Relaxed point defects in Pb4Zr3TiO12 (I4mm)

Each is one defect in a periodic cell, named by the atoms that it adds and removes. Nearby atoms may have rearranged, and its site needn't be the most stable one. Unless it was free, the lattice is the bulk crystal's, which may come from another functional.

One interstitial H atom (HO48Pb16Ti4Zr12, charge -1), relaxed in r2SCAN:
81
Lattice="-8.1478 8.1478 0 8.1478 8.1478 0 0 8.1478 -8.5596" pbc="T T T"
Pb -1.992 14.269 -8.557
Pb -2.026 18.204 -8.558
Pb 1.903 14.264 -8.545
Pb 6.163 14.319 -8.506
Pb -6.268 18.093 -8.478
Pb 6.148 18.115 -8.531
Pb 1.828 18.223 -8.524
Pb 1.831 22.394 -8.45
O -0.019 12.223 -8.121
O -4.082 16.39 -8.101
O -0.034 16.41 -8.068
O 4.197 16.355 -8.105
O 0.01 20.531 -8.07
O -0.077 8.113 -8.007
O -4.084 12.189 -7.977
O 4.09 12.151 -7.971
H 6.945 14.262 -6.268
Ti -4.124 12.178 -6.204
Ti 4.069 12.178 -6.204
Zr -0.026 12.187 -6.149
Zr -4.123 16.292 -6.122
Zr -0.031 16.347 -6.094
Zr 4.073 16.304 -6.124
Zr -0.046 20.584 -6.068
Zr -0.035 7.971 -6.012
O 2.022 8.518 -5.921
O -6.006 12.027 -5.86
O 2.097 12.204 -5.85
O -4.111 14.189 -5.854
O 4.083 14.182 -5.901
O -7.208 14.285 -5.932
O 0.009 14.273 -5.864
O -4.017 10.248 -5.768
O 6.001 12.127 -5.768
O -2.119 12.249 -5.808
O -2.076 16.368 -5.753
O 2.037 16.389 -5.84
O -0.017 18.431 -5.771
O -2.066 8.307 -5.695
O -0.066 10.165 -5.737
O 4.093 10.272 -5.735
Pb -2.091 10.224 -4.292
Pb 2.038 10.199 -4.313
Pb -6.13 10.275 -4.334
Pb 6.035 10.263 -4.304
Pb -2.151 14.108 -4.302
Pb 2.029 14.123 -4.297
Pb 5.746 14.133 -4.179
Pb -5.875 14.104 -4.093
O 0.051 4.197 -3.838
O -4.101 7.973 -3.822
O 3.952 8.087 -3.834
O -4.091 12.312 -3.763
O 0.007 12.322 -3.842
O 4.042 12.39 -3.751
O 0.044 8.07 -3.696
O 0.023 16.278 -3.741
Ti -0.023 16.276 -1.976
Ti -0.024 8.127 -1.911
Zr -0.028 12.235 -1.867
Zr -0.013 4.036 -1.843
Zr -4.126 8.119 -1.837
Zr 4.044 8.137 -1.849
Zr -4.088 12.195 -1.778
Zr 4.041 12.209 -1.76
O -0.013 1.955 -1.58
O -1.97 8.155 -1.569
O 6.176 8.175 -1.616
O -0.003 10.128 -1.57
O -0.015 14.346 -1.574
O -2.036 4.14 -1.508
O 2.011 4.118 -1.462
O 4.01 6.114 -1.457
O -0.005 6.195 -1.48
O -6.218 8.16 -1.537
O 1.945 8.164 -1.49
O -4.074 10.159 -1.533
O 4.094 10.173 -1.532
O -2.041 12.203 -1.491
O 2 12.235 -1.474
O -4.018 6.115 -1.423

One interstitial H atom (HO48Pb16Ti4Zr12, atomic moments summing to 0.7 μB), loosely relaxed in r2SCAN:
81
Lattice="-8.1478 8.1478 0 8.1478 8.1478 0 0 8.1478 -8.5596" pbc="T T T"
Pb 1.901 14.269 -8.556
Pb -1.945 14.278 -8.548
Pb -6.237 18.108 -8.485
Pb 6.15 18.135 -8.528
Pb -2.047 18.164 -8.521
Pb 1.785 18.224 -8.489
Pb 1.84 22.38 -8.493
O 0.016 12.258 -8.113
O 4.219 16.325 -8.108
O -4.049 16.435 -8.094
O 0.088 20.358 -8.082
O -0.048 8.219 -8.034
O -4.106 12.178 -7.968
O 4.067 12.182 -7.975
O -0.004 16.406 -8.047
H 6.659 14.16 -6.74
Ti -4.098 12.19 -6.199
Ti 4.058 12.201 -6.212
Zr 0.002 12.216 -6.137
Zr -4.09 16.268 -6.111
Zr -0.012 16.305 -6.066
Zr 4.087 16.292 -6.13
Zr -0.046 20.402 -6.095
Zr -0.015 8.122 -6.043
O 2.045 8.431 -5.87
O -4.113 14.197 -5.872
O 4.072 14.173 -5.858
O 0.415 6.116 -5.837
O -4.031 10.234 -5.782
O -6.001 12.135 -5.789
O -2.124 12.243 -5.829
O 2.101 12.217 -5.818
O 6.037 12.185 -5.781
O -0.036 14.262 -5.818
O 2.056 16.308 -5.8
O -2.057 16.421 -5.762
O -2.042 8.192 -5.694
O -0.066 10.205 -5.721
O 4.092 10.301 -5.747
O 0.068 18.365 -5.741
Pb 2.099 10.195 -4.281
Pb 5.961 10.211 -4.259
Pb -6.103 10.269 -4.28
Pb -2.106 10.255 -4.278
Pb -2.127 14.059 -4.268
Pb 2.113 14.17 -4.265
Pb -6.033 14.038 -4.189
Pb 5.771 14.134 -4.136
O 0.116 4.126 -3.822
O -4.087 7.936 -3.806
O 4.007 8.214 -3.842
O -4.045 12.288 -3.773
O -0.108 12.303 -3.825
O 0.059 8.135 -3.697
O 4.087 12.394 -3.727
O 0.04 16.28 -3.712
Ti -0.009 8.137 -1.929
Zr 4.018 8.164 -1.864
Zr -0.022 12.205 -1.853
Ti 0.003 16.297 -1.95
Zr 0 4.039 -1.838
Zr -4.098 8.115 -1.822
Zr -4.088 12.2 -1.791
Zr 4.054 12.219 -1.734
O 0.023 1.961 -1.585
O -1.959 8.158 -1.559
O 6.187 8.185 -1.608
O 0.015 10.123 -1.576
O -4.072 10.165 -1.555
O -2.02 4.153 -1.49
O 2.028 4.164 -1.495
O 4.055 6.13 -1.507
O 0.002 6.201 -1.503
O -6.197 8.131 -1.516
O 1.953 8.161 -1.509
O 4.114 10.187 -1.527
O 2.008 12.308 -1.514
O -0.029 14.345 -1.505
O -4.023 6.122 -1.375
O -2.039 12.251 -1.447
Pb -2.039 14.371 -0.125

One interstitial H atom (HO96Pb32Ti8Zr24, charge +1), relaxed in r2SCAN:
161
Lattice="8.1478 8.1478 -8.5596 8.1478 8.1478 8.5596 8.1478 -8.1478 -8.5596" pbc="T T T"
O 16.07 -0.031 -16.555
O 16.127 2.043 -14.348
O 14.236 0.007 -14.184
Pb 14.214 2.084 -12.83
O 12.089 -0.004 -12.394
O 16.374 4.075 -12.37
O 11.946 -4.069 -12.262
O 12.003 4.073 -12.308
O 20.196 4.079 -12.318
Zr 12.243 0.002 -10.415
Zr 16.3 4.076 -10.37
Zr 12.218 -4.073 -10.266
Zr 12.253 4.076 -10.319
O 14.331 0.009 -10.204
O 14.265 4.067 -10.183
O 12.059 -2.02 -10.059
O 12.074 2.029 -10.074
O 16.323 1.961 -10.08
O 12.069 6.119 -10.078
O 20.215 6.113 -10.068
O 16.313 6.19 -10.079
O 10.1 0.023 -10.003
O 10.162 4.07 -9.897
O 18.315 4.086 -9.906
O 10.131 -4.064 -9.793
Pb 10.152 -1.925 -8.529
Pb 14.454 1.87 -8.503
Pb 10.184 1.989 -8.548
Pb 10.196 6.176 -8.543
Pb 18.297 6.158 -8.544
Pb 14.467 6.293 -8.496
O 12.362 0.017 -8.11
O 7.969 4.057 -8.07
O 16.187 4.08 -8.107
O 12.33 8.126 -8.115
O 20.559 8.19 -8.112
O 7.894 -4.07 -8.038
O 7.938 0.03 -7.996
O 16.057 0.004 -8.034
O 12.293 4.077 -7.972
O 16.067 8.143 -8.036
Ti 12.282 4.077 -6.21
Zr 12.248 0.019 -6.135
Zr 8.208 4.077 -6.065
Zr 16.326 4.076 -6.132
Zr 12.248 8.137 -6.138
Zr 20.377 8.138 -6.12
O 10.281 -4.071 -5.976
Zr 8.191 0.006 -5.986
Zr 8.189 8.145 -5.984
O 18.343 8.143 -5.955
Zr 16.324 8.15 -6.047
Zr 8.263 -4.073 -5.886
O 10.211 -0.068 -5.914
O 10.275 4.072 -5.898
O 18.413 4.077 -5.927
O 10.208 8.203 -5.911
O 12.27 -2.114 -5.812
O 7.981 -2.041 -5.787
O 7.971 2.05 -5.798
O 12.245 2.118 -5.783
O 16.155 2.05 -5.79
O 12.243 6.032 -5.785
O 20.391 6.028 -5.814
O 7.97 6.098 -5.798
O 16.153 6.101 -5.789
O 16.142 10.193 -5.814
O 12.264 10.26 -5.804
O 20.391 10.262 -5.812
O 6.019 -4.072 -5.733
O 6.012 4.071 -5.698
O 14.178 4.075 -5.715
O 6.089 -0.012 -5.633
O 14.244 0.011 -5.615
O 14.243 8.132 -5.621
Pb 6.069 -2.073 -4.272
Pb 6.094 2.109 -4.253
Pb 14.281 2.097 -4.253
Pb 6.083 6.048 -4.26
Pb 14.282 6.063 -4.252
Pb 14.272 10.256 -4.269
Pb 10.508 -2.057 -4.172
Pb 18.545 5.956 -4.21
Pb 10.512 10.206 -4.159
Pb 18.554 10.352 -4.234
Pb 10.46 2.24 -4.136
Pb 10.469 5.934 -4.137
O 12.069 -0.076 -3.812
O 3.937 -0.016 -3.833
O 8.28 4.065 -3.823
O 16.445 4.077 -3.829
O 12.062 8.208 -3.811
O 16.418 12.214 -3.843
O 8.234 0.001 -3.697
O 11.996 4.077 -3.708
O 8.24 8.148 -3.697
O 16.38 8.157 -3.717
Ti 16.349 8.154 -1.955
Zr 4.105 0.001 -1.851
Ti 8.191 0.003 -1.928
Zr 16.312 4.078 -1.868
Ti 8.191 8.149 -1.927
Zr 16.325 12.227 -1.874
Zr 12.247 -0.015 -1.827
Zr 8.151 4.082 -1.837
Zr 12.255 8.165 -1.823
Zr 12.244 12.223 -1.773
O 14.343 0.023 -1.655
O 6.1 4.035 -1.664
Zr 12.292 4.076 -1.693
O 14.342 8.128 -1.657
O 6.184 -0.004 -1.647
O 12.037 2.02 -1.566
O 14.296 4.071 -1.636
O 12.033 6.13 -1.563
O 14.277 12.195 -1.61
O 16.355 1.946 -1.54
O 3.875 2.019 -1.52
O 8.173 1.952 -1.527
O 8.154 6.19 -1.527
O 16.346 6.207 -1.534
O 16.316 10.114 -1.526
O 12.028 10.182 -1.534
O 16.299 14.326 -1.53
O 1.945 -0.035 -1.44
O 10.095 -0.018 -1.436
O 10.162 4.071 -1.351
O 10.088 8.15 -1.429
Pb 2.007 1.925 0.028
Pb 10.169 1.994 0.007
Pb 10.178 6.171 0.011
Pb 10.155 10.14 0.012
Pb 14.433 1.631 0.107
Pb 6.34 1.932 0.072
Pb 6.31 6.273 0.071
Pb 14.446 6.529 0.112
Pb 14.547 10.205 0.121
Pb 14.529 14.283 0.111
O 7.997 4.045 0.443
O 12.387 8.107 0.445
H 15.069 4.078 0.524
O 4.203 4.063 0.586
O 12.314 4.076 0.562
O 12.335 12.21 0.574
Ti 12.29 4.076 2.338
Ti 12.263 12.221 2.338
Ti 4.13 4.073 2.352
Zr 8.183 4.076 2.422
Zr 12.231 8.165 2.438
Zr 8.174 8.149 2.515
O 10.266 4.068 2.632
O 10.193 8.134 2.607
O 12.24 6.033 2.746
O 7.994 6.101 2.74
O 6.038 4.07 2.841
O 12.238 10.267 2.754
Pb 6.113 6.046 4.285
Pb 10.414 5.974 4.326
Pb 10.399 10.349 4.36
O 8.238 8.139 4.84
Ti 8.201 8.147 6.603
